Relaxed structures from a DFT study of CH2CCCHCHC adsorbed on Ir(211)

They can include metastable forms and reference structures, such as a clean host or a free molecule. Learned potentials proposed many of the starting structures, and made any amorphous part.

A slab (C6H4Ir72), relaxed in rev-vdW-DF2 with the first 36 atoms held:
82
Lattice="10.5678 0 0 -2.1136 10.3543 0 0 0 25" pbc="T T F"
Ir 9.511 0.863 6
Ir 7.397 2.589 6
Ir 5.284 4.314 6
Ir 3.17 6.04 6
Ir 1.057 7.766 6
Ir -1.057 9.492 6
Ir 3.523 0 6.788
Ir 1.409 1.726 6.788
Ir -0.705 3.451 6.788
Ir 7.75 5.177 6.788
Ir 5.636 6.903 6.788
Ir 3.523 8.629 6.788
Ir 5.988 0.863 7.575
Ir 3.875 2.589 7.575
Ir 1.761 4.314 7.575
Ir -0.352 6.04 7.575
Ir 8.102 7.766 7.575
Ir 5.988 9.492 7.575
Ir 0 0 8.363
Ir 8.454 1.726 8.363
Ir 6.341 3.451 8.363
Ir 4.227 5.177 8.363
Ir 2.114 6.903 8.363
Ir 0 8.629 8.363
Ir 2.466 0.863 9.151
Ir 0.352 2.589 9.151
Ir 8.806 4.314 9.151
Ir 6.693 6.04 9.151
Ir 4.579 7.766 9.151
Ir 2.466 9.492 9.151
Ir 7.045 0 9.938
Ir 4.932 1.726 9.938
Ir 2.818 3.451 9.938
Ir 0.705 5.177 9.938
Ir -1.409 6.903 9.938
Ir 7.045 8.629 9.938
Ir 9.498 0.847 10.718
Ir 7.384 2.573 10.717
Ir 5.267 4.295 10.72
Ir 3.155 6.023 10.723
Ir 1.042 7.748 10.717
Ir -1.069 9.474 10.722
Ir 1.397 1.708 11.448
Ir 5.619 6.888 11.45
Ir 9.84 3.421 11.47
Ir 7.723 5.148 11.468
Ir 3.495 8.597 11.468
Ir 1.382 10.322 11.469
Ir -0.364 6.029 12.217
Ir 5.999 0.873 12.255
Ir 3.893 2.585 12.282
Ir 1.773 4.316 12.262
Ir 8.106 7.775 12.262
Ir 5.991 9.502 12.252
Ir 4.219 5.188 13.138
Ir -2.105 10.346 13.139
Ir 8.451 1.715 13.154
Ir 6.341 3.455 13.153
Ir 2.111 6.929 13.215
Ir 0.028 8.634 13.237
Ir 2.415 0.887 13.774
Ir 0.331 2.556 13.78
Ir 8.794 4.303 13.78
Ir 6.668 6.022 13.781
Ir 4.614 7.725 13.773
Ir 2.486 9.513 13.791
Ir 2.73 3.401 14.503
Ir 0.653 5.129 14.518
Ir 9.117 6.841 14.519
Ir 6.993 8.557 14.498
Ir 4.88 1.753 14.585
Ir 4.932 10.302 14.589
C 0.63 7.25 14.865
C 2.559 9.54 15.774
C 5.572 0.28 16.017
C 1.006 7.666 16.198
C 1.87 8.666 16.627
C 5.377 1.503 16.722
H 6.238 2.129 16.964
H 0.517 7.087 16.991
H 4.513 1.604 17.388
H 2.009 8.78 17.708

A slab (C6H4Ir72), relaxed in rev-vdW-DF2 with the first 36 atoms held:
82
Lattice="10.5678 0 0 -2.1136 10.3543 0 0 0 25" pbc="T T F"
Ir 9.511 0.863 6
Ir 7.397 2.589 6
Ir 5.284 4.314 6
Ir 3.17 6.04 6
Ir 1.057 7.766 6
Ir -1.057 9.492 6
Ir 3.523 0 6.788
Ir 1.409 1.726 6.788
Ir -0.705 3.451 6.788
Ir 7.75 5.177 6.788
Ir 5.636 6.903 6.788
Ir 3.523 8.629 6.788
Ir 5.988 0.863 7.575
Ir 3.875 2.589 7.575
Ir 1.761 4.314 7.575
Ir -0.352 6.04 7.575
Ir 8.102 7.766 7.575
Ir 5.988 9.492 7.575
Ir 0 0 8.363
Ir 8.454 1.726 8.363
Ir 6.341 3.451 8.363
Ir 4.227 5.177 8.363
Ir 2.114 6.903 8.363
Ir 0 8.629 8.363
Ir 2.466 0.863 9.151
Ir 0.352 2.589 9.151
Ir 8.806 4.314 9.151
Ir 6.693 6.04 9.151
Ir 4.579 7.766 9.151
Ir 2.466 9.492 9.151
Ir 7.045 0 9.938
Ir 4.932 1.726 9.938
Ir 2.818 3.451 9.938
Ir 0.705 5.177 9.938
Ir -1.409 6.903 9.938
Ir 7.045 8.629 9.938
Ir 9.501 0.845 10.717
Ir 7.389 2.567 10.71
Ir 5.27 4.291 10.707
Ir 3.159 6.015 10.713
Ir 1.041 7.751 10.712
Ir -1.067 9.491 10.711
Ir 1.395 1.717 11.458
Ir 9.844 3.434 11.454
Ir 7.735 5.15 11.462
Ir 5.618 6.87 11.471
Ir 3.509 8.59 11.475
Ir 1.392 10.333 11.465
Ir 5.993 0.877 12.256
Ir 3.871 2.605 12.26
Ir 1.752 4.326 12.261
Ir -0.363 6.065 12.291
Ir 8.116 7.792 12.256
Ir 5.967 9.468 12.261
Ir 0.03 0.017 13.134
Ir 6.352 3.436 13.112
Ir 2.071 6.939 13.062
Ir -0.02 8.627 13.13
Ir 8.469 1.728 13.151
Ir 4.239 5.168 13.198
Ir 2.463 0.844 13.789
Ir 0.349 2.573 13.784
Ir 8.821 4.273 13.76
Ir 6.694 5.994 13.754
Ir 2.459 9.51 13.787
Ir 4.551 7.763 13.934
Ir 4.872 1.668 14.506
Ir 4.862 10.334 14.515
Ir 2.778 3.38 14.57
Ir 0.654 5.209 14.597
Ir 9.103 6.829 14.614
Ir 6.988 8.758 14.567
C 3.797 5.797 15.081
C 7.279 7.053 15.515
C 2.589 5.186 15.572
C 6.199 6.146 15.84
C 4.76 6.622 15.796
H 6.405 5.228 16.407
C 1.584 5.58 16.51
H 4.389 7.136 16.696
H 1.564 6.623 16.849
H 1.19 4.85 17.222

A slab (C6H4Ir72), relaxed in rev-vdW-DF2 with the first 36 atoms held:
82
Lattice="10.5678 0 0 -2.1136 10.3543 0 0 0 25" pbc="T T F"
Ir 9.511 0.863 6
Ir 7.397 2.589 6
Ir 5.284 4.314 6
Ir 3.17 6.04 6
Ir 1.057 7.766 6
Ir -1.057 9.492 6
Ir 3.523 0 6.788
Ir 1.409 1.726 6.788
Ir -0.705 3.451 6.788
Ir 7.75 5.177 6.788
Ir 5.636 6.903 6.788
Ir 3.523 8.629 6.788
Ir 5.988 0.863 7.575
Ir 3.875 2.589 7.575
Ir 1.761 4.314 7.575
Ir -0.352 6.04 7.575
Ir 8.102 7.766 7.575
Ir 5.988 9.492 7.575
Ir 0 0 8.363
Ir 8.454 1.726 8.363
Ir 6.341 3.451 8.363
Ir 4.227 5.177 8.363
Ir 2.114 6.903 8.363
Ir 0 8.629 8.363
Ir 2.466 0.863 9.151
Ir 0.352 2.589 9.151
Ir 8.806 4.314 9.151
Ir 6.693 6.04 9.151
Ir 4.579 7.766 9.151
Ir 2.466 9.492 9.151
Ir 7.045 0 9.938
Ir 4.932 1.726 9.938
Ir 2.818 3.451 9.938
Ir 0.705 5.177 9.938
Ir -1.409 6.903 9.938
Ir 7.045 8.629 9.938
Ir 9.502 0.837 10.705
Ir 7.385 2.577 10.696
Ir 5.259 4.302 10.697
Ir 3.147 6.029 10.72
Ir 1.048 7.758 10.722
Ir -1.066 9.465 10.72
Ir 1.39 1.7 11.456
Ir 9.835 3.434 11.489
Ir 7.746 5.149 11.486
Ir 5.614 6.88 11.453
Ir 3.509 8.61 11.461
Ir 1.395 10.337 11.464
Ir 5.994 0.867 12.254
Ir 3.884 2.591 12.269
Ir 1.745 4.329 12.258
Ir -0.351 6.036 12.262
Ir 8.113 7.753 12.261
Ir 5.992 9.496 12.266
Ir 8.488 1.68 13.044
Ir 6.292 3.492 13.021
Ir 4.205 5.196 13.13
Ir -2.098 10.34 13.129
Ir 2.108 6.912 13.169
Ir 0.012 8.632 13.173
Ir 2.477 0.863 13.784
Ir 0.378 2.535 13.777
Ir 6.634 6.051 13.77
Ir 4.575 7.774 13.779
Ir 2.468 9.503 13.792
Ir 8.648 4.134 13.988
Ir 2.765 3.391 14.506
Ir 7.003 8.554 14.507
Ir 4.995 1.796 14.564
Ir 0.669 5.068 14.572
Ir 9.061 6.865 14.567
Ir 4.947 10.35 14.582
C 6.821 1.977 15.6
C 7.736 3.13 15.57
C 9.496 5.177 15.585
C 7.045 0.882 16.529
C 8.121 3.677 16.824
C 9.031 4.726 16.849
H 6.209 0.457 17.093
H 8.009 0.845 17.05
H 7.698 3.276 17.75
H 9.383 5.183 17.777

A slab (C6H4Ir72), relaxed in rev-vdW-DF2 with the first 36 atoms held:
82
Lattice="10.5678 0 0 -2.1136 10.3543 0 0 0 25" pbc="T T F"
Ir 9.511 0.863 6
Ir 7.397 2.589 6
Ir 5.284 4.314 6
Ir 3.17 6.04 6
Ir 1.057 7.766 6
Ir -1.057 9.492 6
Ir 3.523 0 6.788
Ir 1.409 1.726 6.788
Ir -0.705 3.451 6.788
Ir 7.75 5.177 6.788
Ir 5.636 6.903 6.788
Ir 3.523 8.629 6.788
Ir 5.988 0.863 7.575
Ir 3.875 2.589 7.575
Ir 1.761 4.314 7.575
Ir -0.352 6.04 7.575
Ir 8.102 7.766 7.575
Ir 5.988 9.492 7.575
Ir 0 0 8.363
Ir 8.454 1.726 8.363
Ir 6.341 3.451 8.363
Ir 4.227 5.177 8.363
Ir 2.114 6.903 8.363
Ir 0 8.629 8.363
Ir 2.466 0.863 9.151
Ir 0.352 2.589 9.151
Ir 8.806 4.314 9.151
Ir 6.693 6.04 9.151
Ir 4.579 7.766 9.151
Ir 2.466 9.492 9.151
Ir 7.045 0 9.938
Ir 4.932 1.726 9.938
Ir 2.818 3.451 9.938
Ir 0.705 5.177 9.938
Ir -1.409 6.903 9.938
Ir 7.045 8.629 9.938
Ir 9.5 0.84 10.711
Ir 7.387 2.569 10.709
Ir 5.266 4.29 10.715
Ir 3.149 6.025 10.716
Ir 1.049 7.768 10.704
Ir -1.066 9.476 10.712
Ir 1.386 1.701 11.454
Ir 9.853 3.429 11.465
Ir 7.732 5.143 11.465
Ir 5.613 6.854 11.477
Ir 3.508 8.608 11.462
Ir 1.393 10.345 11.458
Ir 5.989 0.888 12.257
Ir 3.865 2.592 12.263
Ir 1.742 4.334 12.282
Ir -0.332 6.067 12.254
Ir 8.088 7.745 12.262
Ir 5.993 9.496 12.252
Ir 8.46 1.705 13.112
Ir 2.103 6.923 13.13
Ir 0.029 8.636 13.113
Ir -2.103 10.35 13.134
Ir 6.353 3.427 13.192
Ir 4.201 5.233 13.183
Ir 2.457 0.859 13.792
Ir 0.358 2.534 13.765
Ir 8.803 4.255 13.758
Ir 4.574 7.813 13.792
Ir 2.462 9.492 13.788
Ir 6.716 6.051 13.901
Ir 4.873 1.617 14.527
Ir 6.993 8.616 14.516
Ir 4.883 10.311 14.505
Ir 2.741 3.396 14.593
Ir 0.633 5.102 14.601
Ir 9.114 7.021 14.57
C 5.888 4.246 15.031
C 4.475 4.562 15.114
C 9.392 5.314 15.523
C 6.891 4.919 15.82
C 8.311 4.408 15.851
C 3.529 4.664 16.175
H 2.921 5.569 16.265
H 8.513 3.487 16.414
H 6.545 5.516 16.676
H 3.745 4.146 17.117

A slab (C6H4Ir72), relaxed in rev-vdW-DF2 with the first 36 atoms held:
82
Lattice="10.5678 0 0 -2.1136 10.3543 0 0 0 25" pbc="T T F"
Ir 9.511 0.863 6
Ir 7.397 2.589 6
Ir 5.284 4.314 6
Ir 3.17 6.04 6
Ir 1.057 7.766 6
Ir -1.057 9.492 6
Ir 3.523 0 6.788
Ir 1.409 1.726 6.788
Ir -0.705 3.451 6.788
Ir 7.75 5.177 6.788
Ir 5.636 6.903 6.788
Ir 3.523 8.629 6.788
Ir 5.988 0.863 7.575
Ir 3.875 2.589 7.575
Ir 1.761 4.314 7.575
Ir -0.352 6.04 7.575
Ir 8.102 7.766 7.575
Ir 5.988 9.492 7.575
Ir 0 0 8.363
Ir 8.454 1.726 8.363
Ir 6.341 3.451 8.363
Ir 4.227 5.177 8.363
Ir 2.114 6.903 8.363
Ir 0 8.629 8.363
Ir 2.466 0.863 9.151
Ir 0.352 2.589 9.151
Ir 8.806 4.314 9.151
Ir 6.693 6.04 9.151
Ir 4.579 7.766 9.151
Ir 2.466 9.492 9.151
Ir 7.045 0 9.938
Ir 4.932 1.726 9.938
Ir 2.818 3.451 9.938
Ir 0.705 5.177 9.938
Ir -1.409 6.903 9.938
Ir 7.045 8.629 9.938
Ir 9.491 0.844 10.712
Ir 7.395 2.584 10.705
Ir 5.267 4.304 10.726
Ir 3.157 6.009 10.7
Ir 1.046 7.753 10.686
Ir -1.079 9.49 10.695
Ir 3.515 0.002 11.463
Ir 1.399 1.696 11.495
Ir 9.854 3.424 11.475
Ir 7.731 5.153 11.458
Ir 5.603 6.857 11.48
Ir 3.494 8.603 11.47
Ir 5.991 0.898 12.242
Ir -0.354 6.034 12.24
Ir 3.874 2.59 12.269
Ir 1.767 4.3 12.261
Ir 8.104 7.761 12.259
Ir 5.995 9.5 12.251
Ir -0.026 8.582 12.998
Ir 10.526 0.01 13.115
Ir 8.449 1.745 13.132
Ir 6.327 3.466 13.145
Ir 2.172 6.935 13.074
Ir 4.223 5.215 13.355
Ir 0.354 2.544 13.807
Ir 8.771 4.319 13.786
Ir 6.734 6.037 13.807
Ir 4.638 7.823 13.805
Ir 2.495 9.48 13.879
Ir 2.414 0.751 13.96
Ir 4.916 1.672 14.509
Ir -1.389 6.914 14.545
Ir 7.034 8.592 14.508
Ir 4.889 10.321 14.498
Ir 2.77 3.295 14.601
Ir 0.575 5.048 14.563
C 0.727 9.162 14.786
C 2.151 6.384 15.029
C 3.23 5.407 15.163
C 0.276 8.067 15.687
C 1.133 6.865 15.922
C 3.552 4.498 16.224
H 4.602 4.259 16.401
H -0.284 8.389 16.575
H 1.123 6.49 16.953
H 2.912 4.48 17.115
